Relaxed crystal structures

NaLaZr2O6 (Pmc21), relaxed in r2SCAN:
{"group": "Pmc2_1", "cell": {"a": 8.22, "b": 5.688, "c": 5.742}, "sites": [["Na", "2a", 0, 0.2458, 0.09], ["La", "2b", 0.5, 0.243, 0.039], ["Zr", "4c", 0.238, 0.2541, 0.5763], ["O", "2a", 0, 0.1666, 0.5462], ["O", "2b", 0.5, 0.3364, 0.6014], ["O", "4c", 0.2241, 0.4391, 0.8916], ["O", "4c", 0.3097, 0.0345, 0.2992]]}

CsYZr2O6 (Cm), relaxed in r2SCAN:
{"group": "Cm", "cell": {"a": 5.73, "b": 9.892, "c": 7.505, "beta": 106.37}, "sites": [["Cs", "2a", 0.167, 0, 0.5], ["Y", "2a", -0.034, 0, -0.0207], ["Zr", "4b", -0.019, 0.3329, 0.017], ["O", "2a", 0.3721, 0, 0.1494], ["O", "4b", 0.8596, 0.1706, 0.1489], ["O", "2a", 0.5634, 0, 0.8653], ["O", "4b", 0.1077, 0.1789, 0.8653]]}

RbAcHf2O6 (Pmn21), relaxed in r2SCAN:
{"group": "Pmn2_1", "cell": {"a": 8.262, "b": 5.883, "c": 5.858}, "sites": [["Ac", "2a", 0, 0.7762, 0.985], ["Rb", "2a", 0, 0.2525, 0.4933], ["Hf", "4b", 0.2501, 0.2545, -0.0073], ["O", "2a", 0, 0.2332, 0.0212], ["O", "2a", 0, 0.7467, 0.4223], ["O", "4b", 0.229, 0.0002, 0.7448], ["O", "4b", 0.283, 0.4734, 0.2711]]}

RbAcZr2O6 (Pmn21), relaxed in r2SCAN:
{"group": "Pmn2_1", "cell": {"a": 8.315, "b": 5.931, "c": 5.884}, "sites": [["Ac", "2a", 0, 0.7851, 0.985], ["Rb", "2a", 0, 0.2533, 0.4941], ["Zr", "4b", 0.2502, 0.2565, -0.0071], ["O", "2a", 0, 0.2284, 0.0228], ["O", "2a", 0, 0.7444, 0.4169], ["O", "4b", 0.2293, 0.0038, 0.7422], ["O", "4b", 0.2875, 0.4671, 0.2782]]}

FrAcHf2O6 (Pmn21), relaxed in r2SCAN:
{"group": "Pmn2_1", "cell": {"a": 8.379, "b": 5.978, "c": 5.931}, "sites": [["Ac", "2a", 0, 0.7837, 0.98], ["Fr", "2a", 0, 0.2522, 0.4885], ["Hf", "4b", 0.2502, 0.2552, -0.0117], ["O", "2a", 0, 0.2253, 0.0026], ["O", "2a", 0, 0.7482, 0.4196], ["O", "4b", 0.235, -0.0037, 0.7448], ["O", "4b", 0.2825, 0.4716, 0.2696]]}

KAcHf2O6 (Pmn21), relaxed in PBEsol:
{"group": "Pmn2_1", "cell": {"a": 8.19, "b": 5.832, "c": 5.797}, "sites": [["Ac", "2a", 0, 0.7835, 0.99], ["K", "2a", 0, 0.2565, 0.4991], ["Hf", "4b", 0.2501, 0.256, -0.0024], ["O", "2a", 0, 0.232, 0.0393], ["O", "2a", 0, 0.7428, 0.4223], ["O", "4b", 0.2247, 0.0106, 0.7393], ["O", "4b", 0.2878, 0.4661, 0.2829]]}

CsScHf2O6 (Imm2), relaxed in r2SCAN:
{"group": "Imm2", "cell": {"a": 3.996, "b": 9.575, "c": 17.641}, "sites": [["Cs", "4d", 0, 0.212, 0.743], ["Sc", "4d", 0, 0.3388, 0.0622], ["Hf", "2a", 0, 0, 0.0676], ["Hf", "2a", 0, 0, 0.4352], ["Hf", "4d", 0, 0.3319, 0.438], ["O", "2b", 0, 0.5, 0.5296], ["O", "4d", 0, 0.1661, 0.5226], ["O", "4d", 0, 0.16, 0.97], ["O", "2b", 0, 0.5, 0.9671], ["O", "4d", 0, 0.1677, 0.1301], ["O", "2b", 0, 0.5, 0.1304], ["O", "2b", 0, 0.5, 0.3699], ["O", "4d", 0, 0.1702, 0.3677]]}

RbAcHf2O6 (Pmn21), relaxed in PBEsol:
{"group": "Pmn2_1", "cell": {"a": 8.253, "b": 17.499, "c": 5.843}, "sites": [["Ac", "2a", 0, 0.0801, 0.5054], ["Ac", "2a", 0, 0.5853, 1], ["Ac", "2a", 0, 0.7468, 0.4936], ["Rb", "2a", 0, 0.2517, 0.9877], ["Rb", "2a", 0, 0.4153, 0.5051], ["Rb", "2a", 0, 0.9159, 0.9933], ["Hf", "4b", 0.2504, 0.0838, 0.9957], ["Hf", "4b", 0.2474, 0.4178, 0.9986], ["Hf", "4b", 0.2523, 0.7513, 0.9931], ["O", "2a", 0, 0.0841, 0.0697], ["O", "2a", 0, 0.421, 0.0282], ["O", "2a", 0, 0.7507, 0.0556], ["O", "2a", 0, 0.2449, 0.461], ["O", "2a", 0, 0.5827, 0.4402], ["O", "2a", 0, 0.9205, 0.4626], ["O", "4b", 0.2221, 0.0031, 0.7336], ["O", "4b", 0.2568, 0.3336, 0.7453], ["O", "4b", 0.1969, 0.6663, 0.7468], ["O", "4b", 0.2803, 0.1745, 0.2189], ["O", "4b", 0.2741, 0.493, 0.271], ["O", "4b", 0.2783, 0.8398, 0.2233]]}

CsAcZr2O6 (Pmma), relaxed in r2SCAN:
{"group": "Pmma", "cell": {"a": 5.937, "b": 8.417, "c": 5.941}, "sites": [["Cs", "2e", 0.25, 0, 0.2476], ["Ac", "2f", 0.25, 0.5, 0.241], ["Zr", "4k", 0.25, 0.2488, 0.7493], ["O", "2e", 0.25, 0, 0.7434], ["O", "2f", 0.25, 0.5, 0.7759], ["O", "4g", 0, 0.2754, 0], ["O", "4h", 0, 0.291, 0.5]]}

CsLaZr2O6 (Pmc21), relaxed in PBEsol:
{"group": "Pmc2_1", "cell": {"a": 8.317, "b": 5.854, "c": 5.878}, "sites": [["Cs", "2a", 0, 0.2447, 0], ["La", "2b", 0.5, 0.234, 0.0405], ["Zr", "4c", 0.251, 0.2513, 0.5086], ["O", "2a", 0, 0.2652, 0.4994], ["O", "2b", 0.5, 0.1873, 0.4785], ["O", "4c", 0.2667, 0.0179, 0.2311], ["O", "4c", 0.3073, 0.4894, 0.7619]]}

CsScTi2O6 (Imm2), relaxed in r2SCAN:
{"group": "Imm2", "cell": {"a": 3.855, "b": 9.062, "c": 17.27}, "sites": [["Cs", "4d", 0, 0.2171, 0.746], ["Sc", "4d", 0, 0.3362, 0.0596], ["Ti", "2a", 0, 0, 0.0631], ["Ti", "2a", 0, 0, 0.4354], ["Ti", "4d", 0, 0.3333, 0.4394], ["O", "2b", 0, 0.5, 0.5277], ["O", "4d", 0, 0.1664, 0.5204], ["O", "4d", 0, 0.1601, 0.965], ["O", "2b", 0, 0.5, 0.9618], ["O", "4d", 0, 0.1542, 0.127], ["O", "2b", 0, 0.5, 0.1336], ["O", "2b", 0, 0.5, 0.3742], ["O", "4d", 0, 0.1701, 0.3726]]}
